Relaxed surfaces of InNbB2Mo (Cmcm)

Miller indices refer to the conventional cell with roughly a = 3.1 Å, b = 83.2 Å, c = 3.2 Å. A slab's termination, or an adsorbate's site, needn't be the most stable one. Unless it was free, the lattice is the bulk crystal's, which may come from another functional.

A (041) slab (48 B, 24 In, 24 Mo and 24 Nb atoms), relaxed in r2SCAN+rVV10 with the first 60 atoms held:
120
Lattice="3.0989 0 0 -1.5495 42.1241 0 0 0 29.5267" pbc="T T F"
B 0 13.632 11.704
In 1.549 2.41 11.81
In 0 33.901 11.826
B 1.549 12.635 11.857
Nb 1.549 23.062 11.873
Mo 1.549 10.101 12.247
Mo 0 20.596 12.253
B 0 31.017 12.27
B 1.549 30.085 12.413
Nb 0 7.591 12.634
B 0 18.136 12.632
In 1.549 39.394 12.601
B 1.549 17.16 12.782
Nb 1.549 27.579 12.799
Mo 1.549 14.59 13.178
Mo 0 25.095 13.182
Nb 0 12.107 13.56
B 0 22.526 13.577
B 1.549 21.55 13.727
Nb 1.549 32.095 13.725
In 0 0.292 13.758
B 0 9.601 13.946
B 1.549 8.669 14.089
Mo 1.549 19.09 14.106
Mo 0 29.585 14.112
In 1.549 5.784 14.533
Nb 0 16.624 14.486
B 0 27.051 14.502
In 0 37.275 14.549
B 1.549 26.054 14.655
B 0 14.119 14.871
In 1.549 2.898 14.978
B 1.549 13.122 15.025
Nb 1.549 23.549 15.041
In 0 34.389 14.993
Mo 1.549 10.589 15.415
Mo 0 21.083 15.421
B 0 31.504 15.437
B 1.549 30.573 15.581
Nb 0 8.078 15.801
B 0 18.624 15.799
In 1.549 39.882 15.769
B 1.549 17.647 15.95
Nb 1.549 28.067 15.967
Mo 1.549 15.078 16.345
Mo 0 25.583 16.349
Nb 0 12.594 16.728
B 0 23.014 16.745
In 0 0.779 16.925
B 1.549 22.037 16.895
Nb 1.549 32.583 16.893
B 0 10.088 17.113
B 1.549 9.157 17.257
Mo 1.549 19.578 17.274
Mo 0 30.072 17.279
In 1.549 6.272 17.701
Nb 0 17.112 17.653
B 0 27.539 17.669
In 0 37.763 17.717
B 1.549 26.542 17.823
Nb 1.549 30.817 7.447
Mo 0 28.676 7.94
B 0 25.791 8.218
B 1.549 24.994 8.376
In 0 33.205 8.426
In 0 36.188 8.488
Nb 1.549 22.568 8.736
B 0 30.504 9.166
Mo 0 20.099 9.27
B 1.549 29.516 9.342
In 1.549 38.857 9.398
B 0 17.674 9.512
Nb 1.549 27.021 9.523
B 1.549 16.838 9.627
Mo 0 24.555 10.085
Mo 1.549 14.077 10.172
B 0 22.073 10.375
Nb 0 11.673 10.45
B 1.549 21.071 10.534
Nb 1.549 31.586 10.559
In 1.549 41.854 10.622
B 0 9.054 10.88
B 1.549 8.317 11.012
Mo 1.549 18.632 10.974
Mo 0 29.07 10.975
Nb 0 16.115 11.232
B 0 26.556 11.308
In 1.549 5.32 11.473
B 1.549 25.566 11.485
In 0 36.808 11.494
In 1.549 3.366 18.033
B 0 14.607 18.042
In 0 34.853 18.054
B 1.549 13.617 18.219
Nb 1.549 24.059 18.294
B 0 31.857 18.514
Mo 1.549 11.103 18.552
Mo 0 21.541 18.552
B 1.549 31.119 18.646
In 1.549 40.443 18.905
Nb 0 8.587 18.968
B 0 19.102 18.992
Nb 1.549 28.5 19.076
B 1.549 18.101 19.152
Mo 1.549 15.619 19.442
Mo 0 26.097 19.355
B 0 23.335 19.9
Nb 0 13.152 20.004
B 1.549 22.5 20.014
In 0 1.317 20.128
B 0 10.658 20.185
Mo 1.549 20.075 20.257
B 1.549 9.669 20.361
Nb 0 17.605 20.791
In 1.549 3.985 21.038
In 1.549 6.969 21.1
B 0 15.179 21.15
B 1.549 14.383 21.309
Mo 1.549 11.497 21.587
Nb 0 9.357 22.079

A (081) slab (48 B, 24 In, 24 Mo and 24 Nb atoms), relaxed in r2SCAN+rVV10 with the first 42 atoms held:
120
Lattice="3.0989 0 0 -1.5495 43.5626 0 0 0 27.0259" pbc="T T F"
B 1.549 31.332 11.265
Mo 1.549 19.756 11.476
In 1.549 2.92 11.63
Nb 0 8.165 11.692
Nb 1.549 24.304 11.752
Nb 0 12.768 11.951
Nb 1.549 28.908 12.012
Nb 0 17.372 12.21
Nb 1.549 33.511 12.271
In 0 38.756 12.333
Mo 0 21.92 12.487
B 0 10.345 12.698
Mo 0 26.507 12.751
B 1.549 9.444 12.975
B 0 14.95 12.956
Mo 0 31.084 13.018
B 0 19.541 13.219
In 0 35.965 13.192
In 1.549 41.512 13.161
B 1.549 13.986 13.253
B 1.549 18.597 13.51
B 0 24.022 13.516
In 1.549 6.655 13.834
B 1.549 23.078 13.807
B 0 28.634 13.773
In 0 1.107 13.865
Mo 1.549 11.536 14.007
B 1.549 27.67 14.07
B 0 33.176 14.051
Mo 1.549 16.113 14.275
B 1.549 32.275 14.328
Mo 1.549 20.699 14.539
In 1.549 3.863 14.693
Nb 0 9.109 14.755
Nb 1.549 25.247 14.816
Nb 0 13.711 15.014
Nb 1.549 29.851 15.075
Nb 0 18.315 15.273
Nb 1.549 34.454 15.334
In 0 39.699 15.396
Mo 0 22.863 15.55
B 0 11.288 15.761
B 0 21.959 7.554
In 1.549 4.931 7.824
B 1.549 21.185 7.769
B 0 26.544 7.823
In 1.549 42.802 7.915
Mo 1.549 9.635 8.081
B 1.549 25.79 8.059
B 0 31.174 8.092
Mo 1.549 14.207 8.297
B 1.549 30.448 8.313
In 1.549 2.025 8.524
Nb 0 7.356 8.639
Mo 1.549 18.889 8.584
Nb 1.549 23.357 8.565
Nb 0 11.809 8.845
Nb 1.549 27.944 8.842
Nb 0 16.365 9.12
Nb 1.549 32.513 9.161
In 0 37.81 9.365
Mo 0 20.934 9.492
B 0 9.459 9.679
Mo 0 25.536 9.78
B 0 13.992 9.874
B 1.549 8.53 9.966
Mo 0 30.121 10.04
In 0 34.944 10.024
In 1.549 40.466 9.958
B 0 18.562 10.131
B 1.549 13.016 10.169
B 1.549 17.598 10.413
B 0 23.112 10.384
B 1.549 22.174 10.706
B 0 27.705 10.652
In 1.549 5.755 10.777
In 0 0.19 10.884
Mo 1.549 10.618 10.95
B 1.549 26.755 10.977
B 0 32.236 10.993
Mo 1.549 15.16 11.191
Mo 0 27.46 15.835
B 1.549 10.384 16.033
B 0 15.864 16.049
Mo 0 32.001 16.076
In 1.549 42.429 16.142
In 0 36.864 16.249
B 0 20.445 16.32
B 1.549 14.914 16.373
B 1.549 19.508 16.641
B 0 25.021 16.612
B 1.549 24.057 16.895
B 0 29.604 16.856
In 1.549 7.675 17.001
Mo 1.549 12.498 16.986
In 0 2.153 17.068
B 0 34.089 17.06
Mo 1.549 17.084 17.245
B 1.549 28.628 17.152
B 1.549 33.16 17.347
Mo 1.549 21.686 17.534
In 1.549 4.809 17.661
Nb 0 10.107 17.864
Nb 1.549 26.254 17.906
Nb 0 14.675 18.184
Nb 1.549 30.811 18.181
Mo 0 23.731 18.442
Nb 1.549 35.264 18.387
Nb 0 19.263 18.461
In 0 40.595 18.502
B 0 12.171 18.712
Mo 0 28.412 18.729
B 1.549 11.445 18.934
Mo 0 32.984 18.945
B 0 16.829 18.967
In 1.549 43.38 19.111
B 1.549 16.076 19.203
In 0 37.688 19.201
B 0 21.434 19.257
B 1.549 20.66 19.472
